Relaxed surfaces of CdSnGePAs (P1)

Miller indices refer to the conventional cell with roughly a = 5.9 Å, b = 7.2 Å, c = 7.2 Å, alpha = 80.4°, beta = 65.9°, gamma = 65.9°. A slab's termination, or an adsorbate's site, needn't be the most stable one. Unless it was free, the lattice is the bulk crystal's, which may come from another functional.

A (001) slab (8 As, 8 Cd, 8 Ge, 8 P and 8 Sn atoms), relaxed in r2SCAN with the first 14 atoms held:
40
Lattice="5.9716 0 0 -0.0408 13.0684 0 0 0 27.7434" pbc="T T F"
As 4.519 5.81 11.706
As 1.513 12.345 11.706
Cd 3.093 3.719 12.485
Cd 0.087 10.253 12.485
P 4.573 1.76 13.151
P 1.567 8.294 13.151
Cd 5.938 6.427 13.872
Cd 2.932 12.961 13.872
As 1.563 4.419 14.53
As 4.528 10.953 14.53
Sn 5.908 2.451 15.185
Sn 2.901 8.986 15.185
P 1.31 0.354 15.83
P 4.275 6.888 15.83
As 1.929 10.912 7.722
Sn 3.242 2.66 8.127
Cd 0.039 12.51 8.064
As 5.708 3.83 8.204
Sn -0.019 9.011 8.214
P 1.512 7.091 9.121
P 4.257 0.554 9.325
Ge 2.946 11.648 9.842
Ge 0.106 5.451 9.915
Ge 1.449 3.329 10.152
Ge 4.539 9.859 10.425
Sn 2.962 7.848 11.04
Sn 0.022 1.3 11.095
Ge 2.869 5.044 16.471
Ge 5.883 11.614 16.478
Ge 4.197 3.145 17.227
Ge 1.48 9.815 17.279
Sn 5.856 7.672 17.791
Sn 2.661 1.017 17.867
As 1.335 5.472 18.38
As 4.836 12.557 18.557
Cd 0.154 3.062 18.935
Cd 3.54 10.135 18.986
P 0.738 0.688 19.629
Cd 3.09 6.773 19.645
P 4.914 8.283 20.072

A (001) slab (4 As, 4 Cd, 4 Ge, 4 P and 4 Sn atoms), relaxed in r2SCAN with the first 8 atoms held:
20
Lattice="5.9716 0 0 2.9654 6.5342 0 0 0 26.965" pbc="T T F"
Ge 2.894 5.041 11.184
Ge 4.372 3.198 11.91
Sn 2.901 1.08 12.445
As 7.493 5.664 13.093
Cd 6.067 3.573 13.872
P 1.576 1.614 14.538
Cd 2.94 6.281 15.259
As 4.537 4.273 15.917
P 4.929 1.663 7.552
Cd 3.229 3.349 7.886
Cd 3.226 0.231 8.788
As 7.403 4.463 9.241
Sn 5.812 2.395 9.845
P 1.309 0.367 10.486
Sn 2.892 2.366 16.623
P 4.117 0.209 17.238
Ge 5.792 4.809 17.958
Sn 6.297 0.746 18.478
Ge 1.809 3.394 18.883
As 3.838 4.974 19.582

A (010) slab (4 As, 4 Cd, 4 Ge, 4 P and 4 Sn atoms), relaxed in r2SCAN with the first 8 atoms held:
20
Lattice="5.9716 0 0 -2.9737 6.6833 0 0 0 26.7804" pbc="T T F"
Sn 2.926 5.514 11.105
Ge 1.39 3.511 11.895
Cd 3.085 1.558 12.313
As -1.419 6.212 13.058
Ge -0.088 4.277 13.723
As 4.511 2.382 14.387
Cd -0.042 0.231 15.051
P 1.293 4.966 15.555
Ge 3.527 3.357 7.301
As 1.362 2.357 7.572
Cd 2.659 0.346 8.751
P -1.685 4.822 9.027
Sn -0.006 2.964 9.747
P 4.584 0.874 10.312
Sn 2.885 3.098 16.34
P 1.568 1.022 16.98
Sn -0.011 5.598 17.693
Ge 4.002 3.962 18.573
Cd -0.436 1.348 18.664
As 2.062 5.507 19.46

A (011) slab (6 As, 6 Cd, 6 Ge, 6 P and 6 Sn atoms), relaxed in r2SCAN with the first 12 atoms held:
30
Lattice="5.9716 0 0 -0.0083 9.4483 0 0 0 28.151" pbc="T T F"
Sn 2.892 2.712 11.719
As 1.555 7.343 11.811
Ge 4.364 4.587 12.839
Cd 5.93 9.228 12.766
P 1.567 1.609 13.577
Ge 2.886 6.404 13.629
Cd 0.087 3.466 14.491
P 4.267 8.169 14.476
As 1.513 5.495 15.419
Sn 2.901 0.66 15.503
Sn 5.858 7.332 16.34
As 4.528 2.514 16.432
As 4.331 1.962 7.378
Cd 3.563 4.208 8.505
Ge 2.807 0.49 8.663
P 4.997 6.287 8.66
Ge 0.234 1.686 9.068
Cd 3.168 7.548 9.738
P 1.36 3.628 9.913
As 4.51 0.846 10.733
Sn 5.868 5.494 10.858
Cd 2.966 4.496 17.316
Ge 1.366 9.191 17.471
P 4.527 6.285 18.245
Ge 5.921 1.58 18.257
Cd 3.376 8.444 18.92
P 1.235 3.451 19.045
Sn 3.479 3.052 20.188
As 4.74 0.778 20.259
Sn 5.696 5.237 20.316

A (100) slab (6 As, 6 Cd, 6 Ge, 6 P and 6 Sn atoms), relaxed in r2SCAN with the first 12 atoms held:
30
Lattice="7.1756 0 0 1.096 7.2324 0 0 0 28.9196" pbc="T T F"
Ge 0.287 0.02 11.682
Cd 1.329 2.363 12.214
As 3.822 1.81 12.913
Cd 4.971 4.207 13.042
P 7.332 3.805 13.952
Sn 1.338 6.039 14.032
As 3.802 5.69 14.9
Ge 3.823 0.623 15.036
P 6.075 0.213 15.741
Sn 7.394 2.417 16.072
Ge 2.754 2.101 16.706
Cd 3.797 4.444 17.237
As 2.706 6.562 7.709
Cd 6.508 0.349 7.955
Cd 2.335 1.708 8.558
Sn 5.997 4.234 8.706
P 4.857 1.846 8.976
As 1.211 3.652 9.905
Ge 2.48 5.741 10.013
P 4.716 5.352 10.752
Sn 4.915 0.326 11.063
Cd 6.873 6.181 17.893
As 6.348 3.535 18.279
Sn 2.758 0.787 19.083
P 2.589 5.727 19.223
As 5.15 0.236 20.076
Ge 0.779 4.246 20.099
Sn 4.226 4.145 20.409
P 2.231 2.57 20.872
Ge 6.285 5.518 21.606

A (01-1) slab (12 As, 12 Cd, 12 Ge, 12 P and 12 Sn atoms), relaxed in r2SCAN with the first 24 atoms held:
60
Lattice="5.9716 0 0 0.065 18.4884 0 0 0 28.5488" pbc="T T F"
Cd 2.997 4.662 11.913
Cd 3.029 13.906 11.913
Ge 4.429 9.213 11.998
Ge 4.462 18.457 11.998
Sn 5.932 1.945 12.855
Sn 5.964 11.189 12.855
As 1.578 6.653 12.963
As 1.61 15.897 12.963
P 4.598 3.892 13.76
Ge 2.951 8.463 13.833
P 4.63 13.136 13.76
Ge 2.983 17.707 13.833
As 1.587 1.058 14.729
As 1.62 10.302 14.729
Sn 5.923 5.774 14.821
Sn 5.955 15.018 14.821
Cd 3.117 3.02 15.637
P 4.332 7.656 15.616
Cd 3.15 12.264 15.637
P 4.364 16.9 15.616
Cd 5.962 0.146 16.636
Cd 5.994 9.39 16.636
Ge 1.423 4.697 16.721
Ge 1.455 13.941 16.721
Ge 2.024 3.981 7.329
Sn 3.577 16.293 7.708
Cd 5.445 0.016 7.818
As 4.257 11.71 8.028
As 4.106 2.383 8.15
Ge 2.762 13.735 8.323
Sn 2.815 6.245 8.644
P 1.657 8.461 8.765
P 1.687 17.681 8.939
Ge 0.054 3.759 9.092
Ge 0.136 13.055 9.133
As 4.588 14.894 9.924
Sn 3.014 10.277 10.002
Sn 2.869 1.088 10.136
As 4.841 5.657 10.107
P 1.293 2.915 10.933
Cd 0.337 7.754 10.873
P 1.37 12.094 10.924
Cd 0.258 16.856 10.93
As 4.564 2.168 17.553
Sn 3.016 6.6 17.608
Sn 2.954 15.945 17.638
As 4.503 11.335 17.706
P 1.784 8.675 18.428
Ge 5.937 13.14 18.523
Ge 0.027 3.846 18.583
P 1.577 17.873 18.612
As 4.82 15.221 19.425
Sn 3 1.234 19.493
Cd 0.109 7.304 19.538
As 4.373 5.463 19.633
Sn 3.044 10.484 19.856
Cd 5.672 0.801 20.248
Cd 2.879 13.842 20.303
P 1.24 2.871 20.389
P 1.082 12.197 20.381

A (120) slab (6 As, 6 Cd, 6 Ge, 6 P and 6 Sn atoms), relaxed in r2SCAN with the first 10 atoms held:
30
Lattice="7.315 0 0 -3.535 10.4406 0 0 0 22.2606" pbc="T T F"
P -1.306 6.351 10.604
As 2.415 0.19 10.836
Ge 6.025 2.064 10.848
P 2.433 4.437 10.796
As 2.362 8.555 10.875
Ge 4.724 0.11 11.624
Cd 1.183 2.39 11.646
Sn 4.819 4.288 11.619
Sn 1.07 6.404 11.631
Cd -2.41 8.469 11.657
As 4.589 6.287 7.036
P 0.649 0.506 7.064
P 4.112 2.207 7.081
As 0.337 4.413 7.383
Cd 3.565 8.652 7.495
Sn 6.388 2.213 8.202
Cd 3.015 4.337 8.154
Sn 2.907 0.354 8.254
Ge -0.689 6.383 8.361
Ge 1.035 8.404 8.438
P 4.738 0.018 13.982
P -2.467 8.839 14.176
As 4.944 4.436 14.303
Ge 1.063 6.554 14.312
As 0.984 2.277 14.419
Cd 3.588 2.192 14.475
Ge 0.031 4.4 14.533
Cd 3.633 6.705 14.574
Sn -0.202 8.72 15.396
Sn 6.917 0.122 15.45

A (120) slab (6 As, 6 Cd, 6 Ge, 6 P and 6 Sn atoms), relaxed in r2SCAN with the first 10 atoms held:
30
Lattice="7.315 0 0 -3.535 10.4406 0 0 0 22.2606" pbc="T T F"
P -1.306 6.351 10.604
As 2.415 0.19 10.836
Ge 6.025 2.064 10.848
P 2.433 4.437 10.796
As 2.362 8.555 10.875
Ge 4.724 0.11 11.624
Cd 1.183 2.39 11.646
Sn 4.819 4.288 11.619
Sn 1.07 6.404 11.631
Cd -2.41 8.469 11.657
As 4.58 6.276 7.035
P 0.673 0.467 7.081
P 4.139 2.194 7.169
As 0.38 4.416 7.389
Cd 3.565 8.621 7.502
Sn 6.459 2.209 8.193
Cd 3.028 4.343 8.16
Sn 2.942 0.279 8.254
Ge -0.695 6.368 8.347
Ge 1.03 8.376 8.412
P 4.736 0.027 13.989
P -2.467 8.848 14.183
As 4.936 4.439 14.306
Ge 1.067 6.551 14.315
As 0.969 2.283 14.41
Cd 3.575 2.199 14.479
Ge 0.018 4.408 14.56
Cd 3.637 6.711 14.582
Sn -0.197 8.719 15.381
Sn 6.916 0.132 15.451

A (203) slab (10 As, 10 Cd, 10 Ge, 10 P and 10 Sn atoms), relaxed in r2SCAN with the first 10 atoms held:
50
Lattice="7.1756 0 0 1.9642 17.1675 0 0 0 23.0672" pbc="T T F"
P 3.331 2.699 11.446
Ge 3.347 13.046 11.449
Sn 7.986 13.754 11.423
Cd 3.599 0.104 11.544
Ge 1.079 3.514 11.469
As 1.079 5.946 11.494
Sn 3.302 10.402 11.509
Cd 5.761 6.825 11.644
As 5.766 9.473 11.618
P 7.924 16.28 11.626
Ge 8.125 16.584 6.624
As 5.995 9.406 6.917
P 0.991 6.329 7.139
As 3.41 13.082 7.24
P 3.615 2.629 7.266
Sn 3.886 0.165 7.697
Cd 1.383 3.87 7.717
Ge 6.105 7.202 7.711
Sn 8.238 14.199 7.684
Cd 3.745 10.448 7.757
Sn 2.169 6.956 9.296
Cd 6.856 10.315 9.31
P 6.674 12.987 9.319
Ge 4.421 13.796 9.339
Cd 8.878 17.031 9.329
Sn 4.677 3.53 9.358
Ge 4.669 6.162 9.355
As 7.123 2.542 9.47
P 2.119 9.48 9.477
As 4.28 16.251 9.458
Sn 4.665 3.5 13.536
Ge 7.193 2.772 13.556
P 1.948 9.568 13.557
Ge 6.871 10.394 13.611
As 6.819 12.823 13.571
Sn 7.1 0.144 13.652
P 4.509 6.024 13.754
Cd 2.083 6.928 13.829
As 4.326 16.271 13.802
Cd 4.287 13.58 13.877
Ge 3.885 0.306 15.156
Sn 6.136 7.114 15.314
Sn 3.514 10.706 15.263
Cd 8.334 14.016 15.347
Cd 1.447 3.807 15.466
P 7.843 16.531 15.745
As 3.798 2.585 15.863
Ge 5.977 9.752 15.899
P 3.27 12.931 16.198
As 1.134 6.264 16.27

A (111) slab (12 As, 12 Cd, 12 Ge, 12 P and 12 Sn atoms), relaxed in r2SCAN with the first 26 atoms held:
60
Lattice="7.3249 0 0 -2.2003 14.2159 0 0 0 29.4026" pbc="T T F"
Cd 2.487 4.266 11.38
Cd 1.387 11.374 11.38
As 2.474 6.786 12.198
As 1.374 13.893 12.198
Cd 1.097 0.585 12.424
Cd -0.004 7.693 12.424
P 1.138 3.018 13.166
P 0.038 10.126 13.166
Sn 6.022 3.691 13.266
Sn 4.921 10.799 13.266
As 5.986 6.166 14.127
As 4.886 13.274 14.127
Ge 3.695 6.965 14.304
Ge 2.595 14.073 14.304
Ge 4.889 2.192 15.111
Ge 3.789 9.3 15.111
Sn 2.433 3.147 15.334
Sn 1.333 10.255 15.334
P 2.501 5.667 15.925
P 1.401 12.775 15.925
Cd 0.043 6.413 16.388
Cd -1.057 13.521 16.388
As 1.131 1.825 17.205
As 0.03 8.933 17.205
Cd 5.977 2.732 17.432
Cd 4.877 9.84 17.432
As 3.591 10.609 7.388
P 3.791 0.857 8.043
Cd 1.705 12.496 7.985
Cd 3.369 5.618 8.135
Sn 0.106 8.593 8.101
P 2.736 8.469 8.192
Sn 1.441 1.517 8.64
As 1.125 4.121 8.882
Ge 5.893 4.799 9.138
As -0.095 10.998 9.162
Ge 4.9 11.652 9.252
Ge 5.069 14.076 10.032
Ge -0.964 7.064 10.063
Sn 4.893 1.019 10.321
Sn 3.933 8.145 10.457
P 4.964 3.519 10.951
P 3.818 10.612 11.05
P 4.987 12.283 18.122
P 5.956 5.146 18.176
Sn 3.493 5.791 18.343
Sn 2.525 12.9 18.264
As 4.457 1.224 19.023
As 3.496 8.255 19.1
Ge 1.247 9.099 19.337
Ge 2.156 2.035 19.426
Sn 0.197 5.753 20.004
Ge 1.638 11.381 20.295
Ge 2.492 4.359 20.435
Sn -1.3 12.405 20.471
Cd 6.294 1.001 20.721
Cd 5.091 9.186 20.976
P 0.072 8.019 21.07
P 1.336 0.675 21.178
As 3.775 11.415 21.754

A (111) slab (12 As, 12 Cd, 12 Ge, 12 P and 12 Sn atoms), relaxed in r2SCAN with the first 26 atoms held:
60
Lattice="7.3249 0 0 -2.2003 14.2159 0 0 0 29.4026" pbc="T T F"
Cd 2.487 4.266 11.38
Cd 1.387 11.374 11.38
As 2.474 6.786 12.198
As 1.374 13.893 12.198
Cd 1.097 0.585 12.424
Cd -0.004 7.693 12.424
P 1.138 3.018 13.166
P 0.038 10.126 13.166
Sn 6.022 3.691 13.266
Sn 4.921 10.799 13.266
As 5.986 6.166 14.127
As 4.886 13.274 14.127
Ge 3.695 6.965 14.304
Ge 2.595 14.073 14.304
Ge 4.889 2.192 15.111
Ge 3.789 9.3 15.111
Sn 2.433 3.147 15.334
Sn 1.333 10.255 15.334
P 2.501 5.667 15.925
P 1.401 12.775 15.925
Cd 0.043 6.413 16.388
Cd -1.057 13.521 16.388
As 1.131 1.825 17.205
As 0.03 8.933 17.205
Cd 5.977 2.732 17.432
Cd 4.877 9.84 17.432
As 3.579 10.571 7.388
Sn 0.041 8.598 7.905
P 3.755 0.851 8.045
Cd 1.669 12.473 7.999
Cd 3.417 5.686 8.095
P 2.692 8.462 8.221
Sn 1.401 1.527 8.634
As 1.113 4.141 8.903
Ge 5.924 4.891 9.215
As -0.096 10.942 9.175
Ge 4.914 11.63 9.241
Ge -0.905 7.178 10.034
Ge 5.056 14.062 10.027
Sn 4.883 1.011 10.305
Sn 3.941 8.149 10.457
P 4.976 3.52 10.933
P 3.82 10.617 11.05
P 4.991 12.282 18.129
P 5.957 5.145 18.18
Sn 3.493 5.789 18.342
Sn 2.524 12.903 18.262
As 4.458 1.224 19.025
As 3.495 8.254 19.098
Ge 1.245 9.095 19.337
Ge 2.157 2.036 19.426
Sn 0.195 5.749 20.007
Ge 1.634 11.38 20.287
Ge 2.492 4.361 20.436
Sn -1.288 12.411 20.468
Cd 6.296 1.005 20.723
Cd 5.09 9.178 20.976
P 0.073 8.017 21.074
P 1.338 0.678 21.182
As 3.792 11.41 21.761

A (03-1) slab (10 As, 10 Cd, 10 Ge, 10 P and 10 Sn atoms), relaxed in r2SCAN with the first 10 atoms held:
50
Lattice="5.9716 0 0 0.0567 20.9516 0 0 0 22.9521" pbc="T T F"
Cd 0.12 0.149 11.383
P 4.598 6.432 11.398
P 4.332 10.628 11.358
Sn 5.932 4.285 11.468
Sn 5.923 8.589 11.497
Cd 5.994 12.636 11.487
As 4.576 14.887 11.526
Ge 5.949 16.895 11.486
As 4.618 18.94 11.458
Ge 4.397 2.135 11.594
As 4.483 6.162 6.957
Ge 3.983 10.622 7.013
P 4.593 14.709 6.952
As 4.329 2.3 7.144
P 4.228 18.837 7.13
Cd 5.502 8.534 7.636
Sn 5.653 12.547 7.747
Ge 5.512 4.295 7.816
Sn 5.565 16.827 7.778
Cd 5.572 20.943 7.762
Cd 3.221 14.76 9.193
P 1.578 0.105 9.288
P 1.364 4.306 9.305
Cd 3.088 6.35 9.294
Ge 3.017 10.53 9.317
Sn 2.935 2.24 9.379
As 1.559 8.556 9.354
As 1.675 12.623 9.416
Sn 2.992 18.915 9.356
Ge 1.517 16.725 9.539
P 1.393 16.952 13.433
As 1.669 0.24 13.563
Ge 2.952 2.343 13.582
As 1.596 4.367 13.59
Cd 3.239 6.495 13.592
Sn 2.91 10.653 13.58
P 1.577 12.798 13.564
Ge 1.45 8.442 13.653
Sn 3.03 14.885 13.673
Cd 3.088 18.905 13.653
Sn 5.54 0.288 15.018
Cd 5.501 4.467 15.246
Ge 5.518 8.535 15.169
Cd 5.583 12.878 15.211
Sn 5.552 16.899 15.227
P 4.141 2.278 15.608
As 4.36 10.562 15.767
P 4.563 19.124 15.828
As 4.394 6.691 16.053
Ge 4.089 14.922 16.16

A (013) slab (10 As, 10 Cd, 10 Ge, 10 P and 10 Sn atoms), relaxed in r2SCAN with the first 10 atoms held:
50
Lattice="5.9716 0 0 -0.0491 20.8483 0 0 0 22.9396" pbc="T T F"
P 4.275 3.738 11.442
P 4.533 12.118 11.449
Cd 3.052 14.187 11.445
As 4.478 16.418 11.378
Sn 2.852 18.473 11.389
Ge 2.894 1.781 11.464
Sn 2.901 5.932 11.502
As 4.528 8.005 11.513
Cd 2.932 10.118 11.533
Ge 4.323 20.65 11.561
Ge 4.564 8.329 6.79
As 4.7 4.08 6.873
P 4.779 20.54 7.075
As 4.717 16.339 7.176
P 4.375 12.141 7.295
Cd 3.568 1.835 7.619
Sn 3.39 6.09 7.654
Cd 3.325 18.599 7.707
Ge 3.329 10.111 7.842
Sn 3.213 14.339 7.845
Cd 5.899 7.923 9.181
Cd 5.854 3.874 9.301
As 1.458 10.115 9.33
Sn 5.931 12.25 9.331
Ge 5.843 16.512 9.342
P 1.29 18.402 9.334
Sn 5.81 20.591 9.337
As 1.565 1.8 9.389
P 1.536 5.919 9.37
Ge 1.272 14.496 9.519
As 1.513 1.746 13.507
P 1.267 9.879 13.504
As 1.402 14.219 13.535
P 1.457 18.414 13.519
Sn 5.829 3.815 13.584
Ge 5.857 7.89 13.573
Sn 5.87 12.039 13.605
Ge 1.408 5.954 13.704
Cd 5.885 16.407 13.658
Cd 5.819 20.475 13.722
Ge 3.252 14.225 15.01
Sn 3.214 10.076 15.097
Sn 3.32 18.359 15.167
Cd 3.487 1.635 15.295
Cd 3.434 5.712 15.34
As 4.705 8.075 15.728
P 4.306 16.097 15.731
P 4.819 3.696 15.852
Ge 4.479 12.272 15.947
As 4.605 20.253 16.166

A (110) slab (12 As, 12 Cd, 12 Ge, 12 P and 12 Sn atoms), relaxed in r2SCAN with the first 24 atoms held:
60
Lattice="7.315 0 0 2.7049 14.1285 0 0 0 29.5159" pbc="T T F"
Ge 1.189 5.945 11.97
Ge 2.542 13.01 11.97
Ge 1.138 0.967 12.235
Ge 2.49 8.031 12.235
Cd 3.611 0.867 13.092
Cd 4.963 7.931 13.092
P 4.86 3.07 13.336
P 6.213 10.134 13.336
Sn 7.246 2.541 13.985
Sn 8.599 9.605 13.985
P 1.121 4.838 14.093
P 2.474 11.902 14.093
Sn 3.498 4.388 15.018
Sn 4.85 11.453 15.018
As 4.79 6.637 15.396
As 6.142 13.701 15.396
Cd 7.332 6.183 16.038
Cd 8.685 13.247 16.038
As 7.27 1.409 16.365
As 8.623 8.473 16.365
Ge 2.264 0.958 17.015
Ge 3.617 8.022 17.015
Ge 3.565 3.043 17.281
Ge 4.918 10.107 17.281
Ge 8.723 12.12 8.007
P 2.517 1.078 8.064
P 3.972 8.305 8.08
Cd 3.943 13.108 8.295
Sn 6.43 7.596 8.698
P 6.027 2.62 8.848
Cd 2.962 6.189 8.781
P 7.644 10.255 8.931
Sn 4.822 0.366 9.017
Sn 0.985 2.16 9.859
Sn 2.514 9.341 9.919
As 3.791 11.593 10.425
As 2.383 4.382 10.455
Cd 5.11 3.955 10.884
Cd 6.407 11.143 11.007
As 6.216 6.451 11.199
As 7.544 13.451 11.44
Cd 6.02 2.856 18.195
Cd 7.355 9.884 18.232
P 7.194 5.119 18.327
P 8.578 12.157 18.35
Sn 2.247 4.603 19.005
Sn 3.66 11.722 18.995
P 3.517 6.863 19.078
P 4.919 13.995 19.162
Sn 7.339 13.573 20.074
Sn 5.753 6.05 20.209
As 5.845 1.738 20.625
As 7.083 8.414 20.598
Cd 2.442 8.615 20.594
Cd 1.179 1.692 20.695
Ge 6.022 10.356 21.425
As 2.37 3.877 21.516
As 3.587 10.806 21.497
Ge 4.828 3.671 21.871
Ge 7.718 11.921 22.2

A (22-1) slab (10 As, 10 Cd, 10 Ge, 10 P and 10 Sn atoms), relaxed in r2SCAN with the first 10 atoms held:
50
Lattice="7.1926 0 0 1.9458 17.123 0 0 0 23.1306" pbc="T T F"
P 5.788 9.582 11.424
Sn 3.308 10.318 11.538
Ge 7.806 16.284 11.546
Ge 3.567 0.085 11.554
As 3.576 2.525 11.626
Cd 1.084 3.421 11.56
Sn 5.793 6.998 11.595
P 3.379 12.843 11.638
Cd 8.173 13.692 11.644
As 1.052 6.078 11.707
Ge 3.655 2.976 6.91
As 1.149 5.911 6.96
P 3.358 13.006 7.058
As 5.864 9.679 7.291
P 8.232 16.321 7.286
Cd 4.018 0.462 7.665
Ge 1.451 3.737 7.759
Cd 6.14 7.034 7.788
Sn 3.512 10.663 7.875
Sn 8.411 13.925 7.923
P 7.164 2.736 9.328
Sn 4.665 3.444 9.342
Cd 2.204 6.63 9.337
Ge 1.945 9.288 9.431
Ge 6.875 10.314 9.41
Cd 4.323 13.771 9.429
Sn 7.186 0.157 9.472
As 4.423 16.408 9.506
P 4.673 5.989 9.567
As 6.791 12.762 9.566
P 4.382 16.422 13.487
Sn 7.166 0.079 13.662
P 7.098 2.619 13.746
Ge 4.465 5.99 13.664
Ge 2.208 6.999 13.657
As 2.251 9.443 13.787
Cd 6.903 10.226 13.774
Sn 4.349 13.84 13.808
Cd 4.642 3.375 13.943
As 6.839 12.917 13.865
Sn 1.492 3.712 15.315
Sn 6.023 7.283 15.321
Ge 8.421 14.008 15.285
Cd 3.863 0.308 15.385
Cd 3.906 10.635 15.553
P 1.191 6.251 15.678
As 8.181 16.321 15.961
P 6.128 9.524 16.176
Ge 3.343 13.177 16.182
As 3.566 2.742 16.358
